Relaxed surfaces of Y2Ni4Ga3 (Cmce)

Miller indices refer to the conventional cell with roughly a = 5.4 Å, b = 14.9 Å, c = 7.1 Å. A slab's termination, or an adsorbate's site, needn't be the most stable one. Unless it was free, the lattice is the bulk crystal's, which may come from another functional.

A (021) slab (24 Ga, 32 Ni and 16 Y atoms), relaxed in RPBE:
72
Lattice="10.8931 0 0 -2.7233 10.415 0 0 0 25.7013" pbc="T T F"
Ga 5.451 7.735 7.863
Y 2.644 6.343 8.491
Y 8.247 6.342 8.494
Y 8.149 0.599 8.59
Y 2.739 0.666 8.63
Ga 1.342 3.611 8.847
Ga 4.077 3.641 8.85
Ga 6.818 3.632 8.839
Ga 9.543 3.601 8.836
Ni 0.002 1.645 8.859
Ni 5.442 1.702 8.876
Ni 5.442 5.739 9.343
Ni -0.001 5.688 9.447
Ni 6.897 8.482 9.647
Ni -1.26 8.484 9.661
Ni 1.255 8.471 9.669
Ni 4 8.465 9.655
Ga -2.696 10.316 10.545
Ga 2.695 10.314 10.514
Ni 9.437 1.871 10.839
Ni 1.459 1.889 10.855
Ni 3.999 1.897 10.871
Ni 6.89 1.88 10.854
Ni 2.717 4.462 10.863
Ni 8.176 4.475 10.85
Ga 1.36 6.647 11.294
Ga 4.088 6.629 11.266
Ga 6.799 6.641 11.259
Ga -1.35 6.661 11.29
Y 0.005 9.679 11.896
Y 5.442 9.661 11.875
Y -0.002 4.014 12.049
Y 5.449 4.016 12.063
Ni 2.733 8.494 12.307
Ni 8.16 8.493 12.295
Ga 8.177 2.459 12.841
Ga 2.716 2.483 12.861
Ni 0.01 6.863 13.406
Ni 5.437 6.862 13.395
Y 5.444 0.925 13.638
Y 0.002 0.928 13.652
Y 2.728 5.695 13.826
Y 8.165 5.677 13.806
Ga -1.373 8.695 14.411
Ga 1.371 8.715 14.443
Ga 4.082 8.727 14.436
Ga 6.81 8.709 14.408
Ni 8.176 0.479 14.838
Ni 6.894 3.045 14.831
Ni 4.003 3.061 14.847
Ni 9.435 3.052 14.846
Ni 2.717 0.466 14.851
Ni 1.456 3.07 14.863
Ga -0.028 5.04 15.157
Ga 5.475 5.042 15.188
Ni -1.463 6.872 16.04
Ni 4.17 6.891 16.046
Ni 6.915 6.885 16.032
Ni 1.273 6.874 16.054
Ni 8.171 9.668 16.254
Ni 2.728 9.617 16.358
Ni 5.451 3.239 16.825
Ni -0.002 3.296 16.842
Ga 1.35 1.34 16.865
Ga 4.075 1.309 16.862
Ga 6.816 1.3 16.852
Ga 9.551 1.33 16.855
Y 2.744 4.342 17.111
Y 8.154 4.275 17.072
Y -0.077 9.014 17.208
Y 5.526 9.013 17.21
Ga 2.718 7.621 17.838

A (021) slab with H added as an adsorbate (24 Ga, 1 H, 32 Ni and 16 Y atoms), relaxed in RPBE with the first 37 atoms held:
73
Lattice="-2.7233 10.415 0 -10.8931 0 0 0 0 25.7013" pbc="T T F"
Ga -5.442 7.735 6.613
Y -8.249 6.343 7.241
Y -2.646 6.342 7.244
Y -2.744 0.599 7.34
Y -8.154 0.666 7.38
Ni -10.891 1.645 7.609
Ni -5.451 1.702 7.626
Ga -9.551 3.611 7.597
Ga -6.816 3.641 7.6
Ga -4.075 3.632 7.589
Ga -1.35 3.601 7.586
Ni -5.451 5.739 8.093
Ni -10.894 5.688 8.197
Ni -12.154 8.484 8.411
Ni -9.638 8.471 8.419
Ni -6.893 8.465 8.405
Ni -3.996 8.482 8.397
Ga -13.589 10.316 9.295
Ga -8.198 10.314 9.264
Ni -9.435 1.889 9.605
Ni -6.894 1.897 9.621
Ni -4.003 1.88 9.604
Ni -1.456 1.871 9.589
Ni -8.176 4.462 9.613
Ni -2.717 4.475 9.6
Ga -9.533 6.647 10.044
Ga -6.805 6.629 10.016
Ga -4.094 6.641 10.009
Ga -12.244 6.661 10.04
Y -10.888 9.679 10.646
Y -5.451 9.661 10.625
Y -10.895 4.014 10.799
Y -5.444 4.016 10.813
Ni -2.733 8.493 11.045
Ni -8.161 8.494 11.057
Ga -8.177 2.483 11.611
Ga -2.716 2.459 11.591
Ni -5.449 6.855 12.147
Ni -10.882 6.855 12.152
Y -10.886 0.937 12.396
Y -5.447 0.915 12.368
Y -8.165 5.687 12.588
Y -2.726 5.663 12.559
Ga -4.073 8.715 13.147
Ga -12.268 8.676 13.161
Ga -9.522 8.706 13.195
Ga -6.801 8.734 13.169
Ni -8.212 0.459 13.557
Ni -2.686 0.48 13.557
Ni -6.856 3.02 13.592
Ni -4.041 3.012 13.602
Ni -9.419 3.085 13.629
Ni -1.476 3.06 13.616
Ga -10.921 5.035 13.911
Ga -5.42 5.023 13.958
Ni -12.36 6.857 14.801
Ni -9.633 6.87 14.807
Ni -6.713 6.906 14.761
Ni -3.972 6.886 14.751
Ni -2.703 9.708 14.985
Ni -8.133 9.574 15.097
Ga -6.775 1.25 15.48
Ga -4.064 1.289 15.53
Ga -1.321 1.347 15.594
Ga -9.502 1.374 15.628
Ni -10.882 3.316 15.609
Ni -5.436 3.263 15.685
Y -2.799 4.261 15.845
Y -7.996 4.32 15.918
Y -5.344 9.015 15.94
Y -10.977 9.008 15.952
Ga -8.165 7.602 16.565
H -5.938 3.946 16.999

A (021) slab with H added as an adsorbate (24 Ga, 1 H, 32 Ni and 16 Y atoms), relaxed in RPBE with the first 37 atoms held:
73
Lattice="-2.7233 10.415 0 -10.8931 0 0 0 0 25.7013" pbc="T T F"
Ga -5.442 7.735 6.613
Y -8.249 6.343 7.241
Y -2.646 6.342 7.244
Y -2.744 0.599 7.34
Y -8.154 0.666 7.38
Ni -10.891 1.645 7.609
Ni -5.451 1.702 7.626
Ga -9.551 3.611 7.597
Ga -6.816 3.641 7.6
Ga -4.075 3.632 7.589
Ga -1.35 3.601 7.586
Ni -5.451 5.739 8.093
Ni -10.894 5.688 8.197
Ni -12.154 8.484 8.411
Ni -9.638 8.471 8.419
Ni -6.893 8.465 8.405
Ni -3.996 8.482 8.397
Ga -13.589 10.316 9.295
Ga -8.198 10.314 9.264
Ni -9.435 1.889 9.605
Ni -6.894 1.897 9.621
Ni -4.003 1.88 9.604
Ni -1.456 1.871 9.589
Ni -8.176 4.462 9.613
Ni -2.717 4.475 9.6
Ga -9.533 6.647 10.044
Ga -6.805 6.629 10.016
Ga -4.094 6.641 10.009
Ga -12.244 6.661 10.04
Y -10.888 9.679 10.646
Y -5.451 9.661 10.625
Y -10.895 4.014 10.799
Y -5.444 4.016 10.813
Ni -2.733 8.493 11.045
Ni -8.161 8.494 11.057
Ga -8.177 2.483 11.611
Ga -2.716 2.459 11.591
Ni -10.905 6.868 12.169
Ni -5.431 6.868 12.16
Y -10.892 0.929 12.401
Y -5.45 0.926 12.388
Y -8.162 5.702 12.572
Y -2.725 5.666 12.553
Ga -12.275 8.695 13.181
Ga -9.525 8.721 13.183
Ga -6.811 8.735 13.176
Ga -4.078 8.717 13.173
Ni -8.174 0.483 13.592
Ni -2.723 0.502 13.581
Ni -9.425 3.066 13.611
Ni -6.883 3.067 13.585
Ni -4.011 3.05 13.572
Ni -1.458 3.06 13.591
Ga -10.899 5.023 13.88
Ga -5.426 5.043 13.933
Ni -12.305 6.834 14.832
Ni -9.642 6.882 14.804
Ni -6.708 6.905 14.798
Ni -3.99 6.866 14.824
Ni -2.722 9.766 14.973
Ni -8.171 9.646 15.089
Ga -6.825 1.341 15.6
Ga -4.093 1.317 15.597
Ga -9.532 1.387 15.627
Ga -1.344 1.362 15.617
Ni -10.893 3.332 15.6
Ni -5.45 3.266 15.584
Y -2.746 4.196 15.84
H -2.708 6.569 15.834
Y -8.147 4.369 15.859
Y -10.965 9.063 15.941
Y -5.379 9.061 15.942
Ga -8.18 7.653 16.566

A (021) slab with H added as an adsorbate (24 Ga, 1 H, 32 Ni and 16 Y atoms), relaxed in RPBE with the first 37 atoms held:
73
Lattice="-2.7233 10.415 0 -10.8931 0 0 0 0 25.7013" pbc="T T F"
Ga -5.442 7.735 6.613
Y -8.249 6.343 7.241
Y -2.646 6.342 7.244
Y -2.744 0.599 7.34
Y -8.154 0.666 7.38
Ni -10.891 1.645 7.609
Ni -5.451 1.702 7.626
Ga -9.551 3.611 7.597
Ga -6.816 3.641 7.6
Ga -4.075 3.632 7.589
Ga -1.35 3.601 7.586
Ni -5.451 5.739 8.093
Ni -10.894 5.688 8.197
Ni -12.154 8.484 8.411
Ni -9.638 8.471 8.419
Ni -6.893 8.465 8.405
Ni -3.996 8.482 8.397
Ga -13.589 10.316 9.295
Ga -8.198 10.314 9.264
Ni -9.435 1.889 9.605
Ni -6.894 1.897 9.621
Ni -4.003 1.88 9.604
Ni -1.456 1.871 9.589
Ni -8.176 4.462 9.613
Ni -2.717 4.475 9.6
Ga -9.533 6.647 10.044
Ga -6.805 6.629 10.016
Ga -4.094 6.641 10.009
Ga -12.244 6.661 10.04
Y -10.888 9.679 10.646
Y -5.451 9.661 10.625
Y -10.895 4.014 10.799
Y -5.444 4.016 10.813
Ni -2.733 8.493 11.045
Ni -8.161 8.494 11.057
Ga -8.177 2.483 11.611
Ga -2.716 2.459 11.591
Ni -10.884 6.886 12.147
Ni -5.457 6.858 12.145
Y -10.895 0.927 12.407
Y -5.446 0.923 12.414
Y -2.74 5.692 12.546
Y -8.164 5.716 12.582
Ga -12.276 8.714 13.163
Ga -9.527 8.718 13.212
Ga -6.797 8.718 13.208
Ga -4.067 8.713 13.164
Ni -8.187 0.451 13.62
Ni -2.703 0.464 13.616
Ni -6.935 3.04 13.629
Ni -3.965 3.023 13.608
Ni -9.469 3.129 13.562
Ni -1.435 3.097 13.554
Ga -5.438 4.997 13.908
Ga -10.93 5.089 13.905
Ni -4.037 6.844 14.757
Ni -12.392 6.872 14.776
Ni -9.619 6.891 14.835
Ni -6.689 6.877 14.822
Ni -8.153 9.616 15.123
Ni -2.722 9.65 15.081
Ga -9.505 1.428 15.53
Ga -1.36 1.406 15.536
Ga -6.806 1.289 15.632
Ga -4.078 1.288 15.633
Ni -5.443 3.228 15.586
Ni -10.892 3.338 15.587
Y -2.748 4.293 15.819
Y -8.141 4.368 15.868
Y -11.028 9.016 16.001
Y -5.302 9.011 16.001
Ga -8.157 7.64 16.592
H -2.606 9.343 16.618

A (021) slab with O added as an adsorbate (24 Ga, 32 Ni, 1 O and 16 Y atoms), relaxed in RPBE with the first 37 atoms held:
73
Lattice="-2.7233 10.415 0 -10.8931 0 0 0 0 25.7013" pbc="T T F"
Ga -5.442 7.735 6.613
Y -8.249 6.343 7.241
Y -2.646 6.342 7.244
Y -2.744 0.599 7.34
Y -8.154 0.666 7.38
Ni -10.891 1.645 7.609
Ni -5.451 1.702 7.626
Ga -9.551 3.611 7.597
Ga -6.816 3.641 7.6
Ga -4.075 3.632 7.589
Ga -1.35 3.601 7.586
Ni -5.451 5.739 8.093
Ni -10.894 5.688 8.197
Ni -12.154 8.484 8.411
Ni -9.638 8.471 8.419
Ni -6.893 8.465 8.405
Ni -3.996 8.482 8.397
Ga -13.589 10.316 9.295
Ga -8.198 10.314 9.264
Ni -9.435 1.889 9.605
Ni -6.894 1.897 9.621
Ni -4.003 1.88 9.604
Ni -1.456 1.871 9.589
Ni -8.176 4.462 9.613
Ni -2.717 4.475 9.6
Ga -9.533 6.647 10.044
Ga -6.805 6.629 10.016
Ga -4.094 6.641 10.009
Ga -12.244 6.661 10.04
Y -10.888 9.679 10.646
Y -5.451 9.661 10.625
Y -10.895 4.014 10.799
Y -5.444 4.016 10.813
Ni -2.733 8.493 11.045
Ni -8.161 8.494 11.057
Ga -8.177 2.483 11.611
Ga -2.716 2.459 11.591
Ni -10.835 6.926 12.1
Ni -5.428 6.874 12.088
Y -10.914 0.924 12.325
Y -5.426 0.959 12.475
Y -8.069 5.867 12.642
Y -2.698 5.777 12.76
Ga -12.314 8.625 13.225
Ga -4.101 8.726 13.213
Ga -9.512 8.763 13.219
Ga -6.741 8.807 13.287
Ni -1.381 3.091 13.513
Ni -2.677 0.582 13.592
Ni -9.491 2.955 13.629
Ni -7.037 3.036 13.626
Ga -10.771 4.96 13.606
Ni -8.254 0.476 13.653
Ni -3.818 3.034 13.713
Ga -5.44 4.82 13.706
Ni -5.474 6.99 14.632
Ni -9.819 6.841 14.747
Ni -2.734 10.156 14.859
Ni -2.821 7.688 15.102
Ni -8.243 9.935 15.073
Ni -11.987 6.011 15.364
Ga -1.452 1.686 15.571
Ni -5.56 3.308 15.555
Ga -7.758 7.588 15.602
Ga -6.999 1.431 15.69
Ga -4.095 1.459 15.693
Ni -11.071 3.73 15.667
Ga -9.676 1.62 15.774
Y -8.304 4.379 15.833
Y -11.113 9.042 15.872
Y -5.124 9.182 16.098
Y -3.534 5.103 16.191
O -4.305 7.131 16.378

A (021) slab with O added as an adsorbate (24 Ga, 32 Ni, 1 O and 16 Y atoms), relaxed in RPBE with the first 37 atoms held:
73
Lattice="-2.7233 10.415 0 -10.8931 0 0 0 0 25.7013" pbc="T T F"
Ga -5.442 7.735 6.613
Y -8.249 6.343 7.241
Y -2.646 6.342 7.244
Y -2.744 0.599 7.34
Y -8.154 0.666 7.38
Ni -10.891 1.645 7.609
Ni -5.451 1.702 7.626
Ga -9.551 3.611 7.597
Ga -6.816 3.641 7.6
Ga -4.075 3.632 7.589
Ga -1.35 3.601 7.586
Ni -5.451 5.739 8.093
Ni -10.894 5.688 8.197
Ni -12.154 8.484 8.411
Ni -9.638 8.471 8.419
Ni -6.893 8.465 8.405
Ni -3.996 8.482 8.397
Ga -13.589 10.316 9.295
Ga -8.198 10.314 9.264
Ni -9.435 1.889 9.605
Ni -6.894 1.897 9.621
Ni -4.003 1.88 9.604
Ni -1.456 1.871 9.589
Ni -8.176 4.462 9.613
Ni -2.717 4.475 9.6
Ga -9.533 6.647 10.044
Ga -6.805 6.629 10.016
Ga -4.094 6.641 10.009
Ga -12.244 6.661 10.04
Y -10.888 9.679 10.646
Y -5.451 9.661 10.625
Y -10.895 4.014 10.799
Y -5.444 4.016 10.813
Ni -2.733 8.493 11.045
Ni -8.161 8.494 11.057
Ga -8.177 2.483 11.611
Ga -2.716 2.459 11.591
Ni -5.49 6.772 12.115
Ni -10.876 6.934 12.146
Y -10.93 0.956 12.338
Y -5.404 0.949 12.419
Y -8.171 5.651 12.527
Y -2.754 5.729 12.618
Ga -4.036 8.63 13.182
Ga -12.269 8.737 13.198
Ga -6.806 8.652 13.201
Ga -9.547 8.802 13.184
Ni -9.533 3.092 13.534
Ni -2.66 0.412 13.613
Ni -8.236 0.48 13.563
Ni -1.405 3.256 13.551
Ni -7.068 2.859 13.726
Ni -3.829 2.977 13.756
Ga -5.583 4.731 13.824
Ga -10.833 5.171 13.9
Ni -4.571 6.65 14.604
Ni -9.375 6.933 14.686
Ni -6.898 6.775 14.82
Ni -2.769 10.137 14.855
Ni -2.603 7.731 15.112
Ni -8.149 9.431 15.161
Ga -6.813 1.091 15.613
Ga -4.135 1.14 15.585
Ga -9.461 1.467 15.6
Ga -1.535 1.628 15.569
Ni -5.465 3.097 15.61
Ni -10.875 3.393 15.565
Y -8.152 4.357 15.866
Y -5.246 8.981 15.91
Y -2.366 5.037 16.059
Y -11.099 8.545 16.089
O -12.462 6.936 16.579
Ga -8.133 7.556 16.728

A (021) slab (24 Ga, 32 Ni and 16 Y atoms), relaxed in RPBE with the first 37 atoms held:
72
Lattice="-2.7233 10.415 0 -10.8931 0 0 0 0 25.7013" pbc="T T F"
Ga -5.442 7.735 6.613
Y -8.249 6.343 7.241
Y -2.646 6.342 7.244
Y -2.744 0.599 7.34
Y -8.154 0.666 7.38
Ni -10.891 1.645 7.609
Ni -5.451 1.702 7.626
Ga -9.551 3.611 7.597
Ga -6.816 3.641 7.6
Ga -4.075 3.632 7.589
Ga -1.35 3.601 7.586
Ni -5.451 5.739 8.093
Ni -10.894 5.688 8.197
Ni -12.154 8.484 8.411
Ni -9.638 8.471 8.419
Ni -6.893 8.465 8.405
Ni -3.996 8.482 8.397
Ga -13.589 10.316 9.295
Ga -8.198 10.314 9.264
Ni -9.435 1.889 9.605
Ni -6.894 1.897 9.621
Ni -4.003 1.88 9.604
Ni -1.456 1.871 9.589
Ni -8.176 4.462 9.613
Ni -2.717 4.475 9.6
Ga -9.533 6.647 10.044
Ga -6.805 6.629 10.016
Ga -4.094 6.641 10.009
Ga -12.244 6.661 10.04
Y -10.888 9.679 10.646
Y -5.451 9.661 10.625
Y -10.895 4.014 10.799
Y -5.444 4.016 10.813
Ni -2.733 8.493 11.045
Ni -8.161 8.494 11.057
Ga -8.177 2.483 11.611
Ga -2.716 2.459 11.591
Ni -10.865 6.937 12.102
Ni -5.443 6.867 12.072
Y -10.909 0.93 12.361
Y -5.454 0.916 12.447
Y -8.09 5.824 12.625
Y -2.73 5.816 12.739
Ga -12.304 8.667 13.212
Ga -9.531 8.719 13.227
Ga -4.107 8.72 13.21
Ga -6.767 8.763 13.277
Ni -1.422 3.137 13.527
Ni -2.69 0.568 13.588
Ni -9.475 3.005 13.604
Ni -7.001 3.012 13.632
Ni -3.886 3.002 13.649
Ga -10.789 5.004 13.63
Ni -8.223 0.468 13.652
Ga -5.442 4.835 13.756
Ni -5.419 7.01 14.629
Ni -9.745 6.826 14.823
Ni -2.728 10.055 14.91
Ni -2.925 7.582 15.072
Ni -8.309 9.797 15.096
Ni -11.999 6.136 15.371
Ga -4.146 1.357 15.629
Ga -1.423 1.667 15.569
Ni -5.543 3.259 15.568
Ni -11.044 3.714 15.644
Ga -7.624 7.472 15.644
Ga -6.971 1.371 15.717
Ga -9.661 1.585 15.696
Y -8.259 4.336 15.844
Y -11.122 9.024 15.913
Y -3.067 4.454 15.974
Y -5.181 9.276 15.996

A (021) slab with N added as an adsorbate (24 Ga, 1 N, 32 Ni and 16 Y atoms), relaxed in RPBE with the first 37 atoms held:
73
Lattice="-2.7233 10.415 0 -10.8931 0 0 0 0 25.7013" pbc="T T F"
Ga -5.442 7.735 6.613
Y -8.249 6.343 7.241
Y -2.646 6.342 7.244
Y -2.744 0.599 7.34
Y -8.154 0.666 7.38
Ni -10.891 1.645 7.609
Ni -5.451 1.702 7.626
Ga -9.551 3.611 7.597
Ga -6.816 3.641 7.6
Ga -4.075 3.632 7.589
Ga -1.35 3.601 7.586
Ni -5.451 5.739 8.093
Ni -10.894 5.688 8.197
Ni -12.154 8.484 8.411
Ni -9.638 8.471 8.419
Ni -6.893 8.465 8.405
Ni -3.996 8.482 8.397
Ga -13.589 10.316 9.295
Ga -8.198 10.314 9.264
Ni -9.435 1.889 9.605
Ni -6.894 1.897 9.621
Ni -4.003 1.88 9.604
Ni -1.456 1.871 9.589
Ni -8.176 4.462 9.613
Ni -2.717 4.475 9.6
Ga -9.533 6.647 10.044
Ga -6.805 6.629 10.016
Ga -4.094 6.641 10.009
Ga -12.244 6.661 10.04
Y -10.888 9.679 10.646
Y -5.451 9.661 10.625
Y -10.895 4.014 10.799
Y -5.444 4.016 10.813
Ni -2.733 8.493 11.045
Ni -8.161 8.494 11.057
Ga -8.177 2.483 11.611
Ga -2.716 2.459 11.591
Ni -10.883 6.878 12.17
Ni -5.454 6.884 12.152
Y -10.893 0.935 12.379
Y -5.444 0.918 12.376
Y -8.163 5.717 12.552
Y -2.726 5.71 12.683
Ga -9.523 8.717 13.195
Ga -6.806 8.73 13.189
Ga -12.258 8.765 13.172
Ga -4.087 8.776 13.173
Ni -8.155 0.5 13.587
Ni -2.739 0.52 13.583
Ni -9.399 2.999 13.628
Ni -6.901 3.003 13.588
Ni -4.02 3.044 13.575
Ni -1.458 3.043 13.601
Ga -10.796 4.975 13.832
Ga -5.543 5 13.863
Ni -11.961 6.914 14.737
Ni -4.362 6.928 14.741
Ni -9.492 6.875 14.806
Ni -6.839 6.905 14.803
Ni -2.716 9.826 14.97
N -2.716 6.237 15.07
Ni -8.167 9.626 15.106
Ga -6.809 1.355 15.604
Ga -4.105 1.35 15.574
Ga -1.363 1.39 15.61
Ni -10.889 3.327 15.589
Ni -5.454 3.298 15.575
Ga -9.51 1.395 15.663
Y -2.74 4.274 15.929
Y -8.152 4.375 15.858
Y -10.9 9.095 15.965
Y -5.434 9.1 15.967
Ga -8.175 7.647 16.667

A (021) slab (24 Ga, 32 Ni and 16 Y atoms), relaxed in RPBE with the first 37 atoms held:
72
Lattice="-2.7233 10.415 0 -10.8931 0 0 0 0 25.7013" pbc="T T F"
Ga -5.442 7.735 6.613
Y -8.249 6.343 7.241
Y -2.646 6.342 7.244
Y -2.744 0.599 7.34
Y -8.154 0.666 7.38
Ni -10.891 1.645 7.609
Ni -5.451 1.702 7.626
Ga -9.551 3.611 7.597
Ga -6.816 3.641 7.6
Ga -4.075 3.632 7.589
Ga -1.35 3.601 7.586
Ni -5.451 5.739 8.093
Ni -10.894 5.688 8.197
Ni -12.154 8.484 8.411
Ni -9.638 8.471 8.419
Ni -6.893 8.465 8.405
Ni -3.996 8.482 8.397
Ga -13.589 10.316 9.295
Ga -8.198 10.314 9.264
Ni -9.435 1.889 9.605
Ni -6.894 1.897 9.621
Ni -4.003 1.88 9.604
Ni -1.456 1.871 9.589
Ni -8.176 4.462 9.613
Ni -2.717 4.475 9.6
Ga -9.533 6.647 10.044
Ga -6.805 6.629 10.016
Ga -4.094 6.641 10.009
Ga -12.244 6.661 10.04
Y -10.888 9.679 10.646
Y -5.451 9.661 10.625
Y -10.895 4.014 10.799
Y -5.444 4.016 10.813
Ni -2.733 8.493 11.045
Ni -8.161 8.494 11.057
Ga -8.177 2.483 11.611
Ga -2.716 2.459 11.591
Ni -5.453 6.836 12.127
Ni -10.881 6.918 12.122
Y -10.895 0.919 12.403
Y -5.439 0.929 12.407
Y -2.729 5.693 12.548
Y -8.151 5.732 12.637
Ga -12.268 8.708 13.146
Ga -9.535 8.714 13.213
Ga -6.821 8.706 13.176
Ga -4.086 8.674 13.17
Ni -8.167 0.485 13.583
Ni -2.733 0.451 13.603
Ni -6.907 3.047 13.62
Ni -3.933 3.016 13.609
Ni -9.451 3.098 13.594
Ni -1.416 3.052 13.574
Ga -10.92 5.097 13.81
Ga -5.35 4.959 13.894
Ni -6.459 6.859 14.731
Ni -12.408 6.904 14.806
Ni -3.946 6.872 14.817
Ni -2.738 9.694 14.991
Ni -8.146 9.714 15.05
Ga -6.804 1.311 15.62
Ga -4.024 1.349 15.637
Ga -9.549 1.385 15.575
Ga -1.295 1.39 15.573
Ni -5.415 3.245 15.6
Ni -10.839 3.457 15.617
Y -2.633 4.321 15.848
Y -8.071 4.288 15.919
Ga -8.467 7.394 15.863
Y -11.011 8.989 15.922
Y -5.406 9.051 15.928
Ni -10.444 5.974 15.988

A (021) slab with H added as an adsorbate (24 Ga, 1 H, 32 Ni and 16 Y atoms), relaxed in RPBE with the first 49 atoms held:
73
Lattice="-2.7233 10.415 0 -10.8931 0 0 0 0 25.7013" pbc="T T F"
Ga -5.442 7.735 6.613
Y -8.249 6.343 7.241
Y -2.646 6.342 7.244
Y -2.744 0.599 7.34
Y -8.154 0.666 7.38
Ni -10.891 1.645 7.609
Ni -5.451 1.702 7.626
Ga -9.551 3.611 7.597
Ga -6.816 3.641 7.6
Ga -4.075 3.632 7.589
Ga -1.35 3.601 7.586
Ni -5.451 5.739 8.093
Ni -10.894 5.688 8.197
Ni -12.154 8.484 8.411
Ni -9.638 8.471 8.419
Ni -6.893 8.465 8.405
Ni -3.996 8.482 8.397
Ga -13.589 10.316 9.295
Ga -8.198 10.314 9.264
Ni -9.435 1.889 9.605
Ni -6.894 1.897 9.621
Ni -4.003 1.88 9.604
Ni -1.456 1.871 9.589
Ni -8.176 4.462 9.613
Ni -2.717 4.475 9.6
Ga -9.533 6.647 10.044
Ga -6.805 6.629 10.016
Ga -4.094 6.641 10.009
Ga -12.244 6.661 10.04
Y -10.888 9.679 10.646
Y -5.451 9.661 10.625
Y -10.895 4.014 10.799
Y -5.444 4.016 10.813
Ni -2.733 8.493 11.045
Ni -8.161 8.494 11.057
Ga -8.177 2.483 11.611
Ga -2.716 2.459 11.591
Ni -5.456 6.862 12.145
Ni -10.883 6.863 12.156
Y -10.891 0.928 12.402
Y -5.449 0.925 12.388
Y -8.165 5.695 12.576
Y -2.729 5.677 12.556
Ga -12.266 8.695 13.161
Ga -9.523 8.715 13.193
Ga -6.811 8.727 13.186
Ga -4.083 8.709 13.158
Ni -8.176 0.466 13.601
Ni -2.717 0.479 13.588
Ni -6.864 3.026 13.6
Ni -4.036 3.019 13.61
Ni -9.424 3.087 13.625
Ni -1.474 3.063 13.613
Ga -10.922 5.042 13.909
Ga -5.421 5.024 13.946
Ni -12.363 6.87 14.795
Ni -9.632 6.877 14.803
Ni -6.709 6.899 14.769
Ni -3.978 6.884 14.76
Ni -2.707 9.709 14.991
Ni -8.14 9.6 15.102
Ga -6.773 1.277 15.515
Ga -4.068 1.31 15.555
Ga -9.506 1.381 15.635
Ga -1.323 1.354 15.594
Ni -10.883 3.322 15.607
Ni -5.436 3.287 15.694
Y -2.791 4.273 15.845
Y -8.003 4.333 15.92
Y -5.353 9.025 15.948
Y -10.974 9.017 15.955
Ga -8.167 7.615 16.559
H -5.946 3.972 17.003

A (021) slab with H added as an adsorbate (24 Ga, 1 H, 32 Ni and 16 Y atoms), relaxed in RPBE with the first 49 atoms held:
73
Lattice="-2.7233 10.415 0 -10.8931 0 0 0 0 25.7013" pbc="T T F"
Ga -5.442 7.735 6.613
Y -8.249 6.343 7.241
Y -2.646 6.342 7.244
Y -2.744 0.599 7.34
Y -8.154 0.666 7.38
Ni -10.891 1.645 7.609
Ni -5.451 1.702 7.626
Ga -9.551 3.611 7.597
Ga -6.816 3.641 7.6
Ga -4.075 3.632 7.589
Ga -1.35 3.601 7.586
Ni -5.451 5.739 8.093
Ni -10.894 5.688 8.197
Ni -12.154 8.484 8.411
Ni -9.638 8.471 8.419
Ni -6.893 8.465 8.405
Ni -3.996 8.482 8.397
Ga -13.589 10.316 9.295
Ga -8.198 10.314 9.264
Ni -9.435 1.889 9.605
Ni -6.894 1.897 9.621
Ni -4.003 1.88 9.604
Ni -1.456 1.871 9.589
Ni -8.176 4.462 9.613
Ni -2.717 4.475 9.6
Ga -9.533 6.647 10.044
Ga -6.805 6.629 10.016
Ga -4.094 6.641 10.009
Ga -12.244 6.661 10.04
Y -10.888 9.679 10.646
Y -5.451 9.661 10.625
Y -10.895 4.014 10.799
Y -5.444 4.016 10.813
Ni -2.733 8.493 11.045
Ni -8.161 8.494 11.057
Ga -8.177 2.483 11.611
Ga -2.716 2.459 11.591
Ni -5.456 6.862 12.145
Ni -10.883 6.863 12.156
Y -10.891 0.928 12.402
Y -5.449 0.925 12.388
Y -8.165 5.695 12.576
Y -2.729 5.677 12.556
Ga -12.266 8.695 13.161
Ga -9.523 8.715 13.193
Ga -6.811 8.727 13.186
Ga -4.083 8.709 13.158
Ni -8.176 0.466 13.601
Ni -2.717 0.479 13.588
Ni -4.001 3.046 13.575
Ni -9.43 3.068 13.609
Ni -6.895 3.052 13.591
Ni -1.461 3.06 13.592
Ga -10.91 5.023 13.877
Ga -5.431 5.023 13.908
Ni -12.316 6.839 14.826
Ni -9.66 6.876 14.808
Ni -6.681 6.892 14.799
Ni -4.016 6.853 14.815
Ni -2.719 9.759 14.962
Ni -8.168 9.648 15.093
Ga -6.823 1.339 15.606
Ga -4.09 1.318 15.596
Ga -9.533 1.385 15.623
Ga -1.339 1.362 15.61
Ni -10.89 3.335 15.601
Ni -5.451 3.265 15.581
Y -2.747 4.19 15.848
H -2.726 6.579 15.816
Y -8.146 4.374 15.854
Y -10.974 9.064 15.938
Y -5.365 9.062 15.941
Ga -8.173 7.642 16.548
